Relaxed surfaces of BaCuMnP2 (I-4m2)

Miller indices refer to the conventional cell with roughly a = 4.0 Å, c = 12.5 Å. A slab's termination, or an adsorbate's site, needn't be the most stable one. Unless it was free, the lattice is the bulk crystal's, which may come from another functional.

A (103) slab (4 Ba, 4 Cu, 4 Mn and 8 P atoms, net moment 16 μB), relaxed in r2SCAN+rVV10 with the first 10 atoms held:
20
Lattice="3.9947 0 0 -1.9973 8.6661 0 0 0 25.9007" pbc="T T F"
Cu 0 8.166 10.786
P 0 5.849 11.333
Ba 1.997 3.142 11.507
P 0 0.435 11.681
Mn 1.997 6.785 12.229
Cu 0 5.404 13.672
P 0 3.087 14.219
Ba 1.997 0.38 14.393
P 1.997 6.339 14.567
Mn 1.997 4.023 15.115
Cu 1.997 2.212 8.315
P 0 8.55 8.471
P 0 3.191 8.715
Ba 1.998 5.901 8.683
Mn 0 0.862 9.285
Cu 0 2.741 16.612
P 0 0.357 17.25
Ba 0 6.289 17.201
P 1.997 3.763 17.472
Mn 1.997 1.439 17.88

A (001) slab (4 Ba, 4 Cu, 4 Mn and 8 P atoms, net moment 16 μB), relaxed in r2SCAN+rVV10:
20
Lattice="5.6493 0 0 0 5.6493 0 0 0 28.3216" pbc="T T F"
Ba 0 0 8.297
P 2.825 0 9.715
P 0 2.825 9.715
Cu 1.419 1.419 11.041
Mn 4.215 1.435 11.028
Mn 1.435 4.215 11.028
Cu 4.23 4.23 11.041
P 0 0 12.305
P 2.825 2.825 12.354
Ba 2.825 0 14.161
Ba 0 2.825 14.161
P 0 0 15.967
P 2.825 2.825 16.016
Mn 1.39 1.39 17.293
Cu 4.244 1.406 17.28
Cu 1.406 4.244 17.28
Mn 4.259 4.259 17.293
P 2.825 0 18.607
P 0 2.825 18.607
Ba 2.825 2.825 20.025

A (112) slab (4 Ba, 4 Cu, 4 Mn and 8 P atoms, net moment 16 μB), relaxed in r2SCAN+rVV10:
20
Lattice="5.6493 0 0 0 6.8685 0 0 0 25.0337" pbc="T T F"
P 5.633 4.06 7.971
Ba 2.789 5.659 8.507
Mn 4.356 2.341 8.703
Cu 1.253 2.465 8.942
P 5.647 0.532 9.386
P 2.873 2.836 10.438
Mn 1.417 1.08 11.224
Cu 4.254 1.073 11.215
Ba 0.001 4.594 11.288
P 2.842 6.192 11.955
P 0.018 1.737 13.079
Ba 2.825 3.334 13.746
Mn 4.242 6.849 13.809
Cu 1.43 6.855 13.818
P 0.048 5.093 14.595
P 2.823 0.528 15.648
Cu 4.078 5.464 16.091
Mn 1.531 5.588 16.331
Ba 5.614 2.27 16.527
P 2.808 3.869 17.063

A (102) slab (7 Ba, 7 Cu, 7 Mn and 14 P atoms, net moment 28 μB), relaxed in r2SCAN+rVV10 with the first 13 atoms held:
35
Lattice="3.9947 0 0 0 14.8533 0 0 0 27.2961" pbc="T T F"
Ba 1.997 2.055 11.964
Mn 1.997 5.768 11.964
Cu 1.997 13.195 11.964
P 0 14.287 12.661
P 1.997 11.029 12.951
Cu 0 4.694 13.648
Ba 0 8.407 13.648
Mn 0 12.121 13.648
P 1.997 5.786 14.345
P 0 2.528 14.635
Mn 1.997 3.62 15.332
Cu 1.997 11.046 15.332
Ba 1.997 14.76 15.332
P 0 6.65 7.9
Mn 1.997 7.59 8.569
Ba 1.997 4.092 8.667
Cu 1.997 0.498 9.004
P 0 1.528 9.209
P 1.997 13.119 9.612
Mn 0 14.23 10.236
Cu 0 6.823 10.294
Ba 0 10.644 10.321
P 1.997 7.97 10.894
P 0 4.645 11.276
P 0 12.132 16.025
P 1.997 8.866 16.333
Cu 0 2.638 17.048
Ba 0 6.202 17.033
Mn 0 9.936 16.976
P 1.997 3.794 17.698
P 0 0.425 18.127
Mn 1.997 1.602 18.558
Cu 1.997 9.357 18.6
Ba 1.997 12.62 18.635
P 0 10.11 19.281

A (101) slab (3 Ba, 3 Cu, 3 Mn and 6 P atoms, net moment 12 μB), relaxed in r2SCAN+rVV10 with the first 5 atoms held:
15
Lattice="3.9947 0 0 -1.9973 6.5717 0 0 0 26.1015" pbc="T T F"
P 0 6.499 11.706
Mn 0 1.161 12.099
Ba 1.997 4.143 13.051
Cu 1.997 0.554 14.002
P 0 1.788 14.396
P 1.997 1.077 7.901
Mn 0 2.151 8.327
Ba 1.997 5.413 9.291
Cu 1.997 1.771 10.191
P 0 3.019 10.513
P 0 5.265 15.526
Mn 1.997 6.472 15.868
Ba 1.997 2.902 16.919
Cu 0 6.288 17.598
P 0 0.6 18.08

A (116) slab (7 Ba, 7 Cu, 7 Mn and 14 P atoms, net moment 28 μB), relaxed in r2SCAN+rVV10:
35
Lattice="5.6493 0 0 0 10.5359 0 0 0 26.276" pbc="T T F"
P 0.035 4.838 7.907
Ba 5.648 1.602 8.173
Mn 4.351 6.745 8.164
P 5.636 8.678 8.317
Cu 1.231 6.771 8.47
P 2.84 2.438 9.459
Mn 1.453 4.39 9.714
Cu 4.251 4.399 9.72
Ba 2.798 9.625 9.846
P 2.864 6.293 9.951
P 5.636 0.268 11.249
Cu 1.424 2.15 11.413
Mn 4.22 2.167 11.426
Ba 5.635 7.448 11.544
P 0.017 4.062 11.609
P 2.813 8.519 12.955
Ba 2.826 5.169 13.138
Mn 1.397 10.437 13.138
Cu 4.227 10.437 13.138
P 2.813 1.819 13.321
Ba 5.635 2.89 14.732
P 0.017 6.276 14.666
Cu 1.424 8.188 14.863
Mn 4.22 8.171 14.85
P 5.636 10.07 15.027
P 2.864 4.044 16.325
Ba 2.798 0.712 16.43
Mn 1.453 5.948 16.562
Cu 4.251 5.938 16.556
P 2.84 7.9 16.817
Cu 1.231 3.567 17.806
P 5.636 1.66 17.958
Mn 4.351 3.592 18.112
Ba 5.648 8.736 18.103
P 0.035 5.499 18.369

A (114) slab (5 Ba, 5 Cu, 5 Mn and 10 P atoms, net moment 20 μB), relaxed in r2SCAN+rVV10 with the first 10 atoms held:
25
Lattice="5.6493 0 0 2.8247 8.4328 0 0 0 25.4179" pbc="T T F"
P 5.649 3.286 10.865
Cu 1.412 1.378 11.046
Mn 4.237 1.378 11.046
P 2.825 7.903 11.227
Ba 2.825 4.648 12.094
P 2.825 1.393 12.962
Mn 4.237 7.918 13.143
Cu 7.062 7.918 13.143
P 5.649 6.011 13.324
Ba 5.649 2.756 14.191
Ba 5.659 0.071 8.12
P 2.855 5.254 8.673
P 2.828 1.314 9.021
Mn 1.507 3.357 8.97
Cu 4.083 3.37 9.21
Ba 5.633 6.461 10.067
P 2.824 7.98 15.046
Cu 4.229 6.092 15.233
Mn 7.077 6.118 15.251
P 2.834 4.204 15.446
Ba 2.743 0.823 16.629
Cu 6.861 4.078 16.984
P 5.663 6.047 17.092
Mn 4.299 4.202 17.265
P 5.548 2.33 17.49
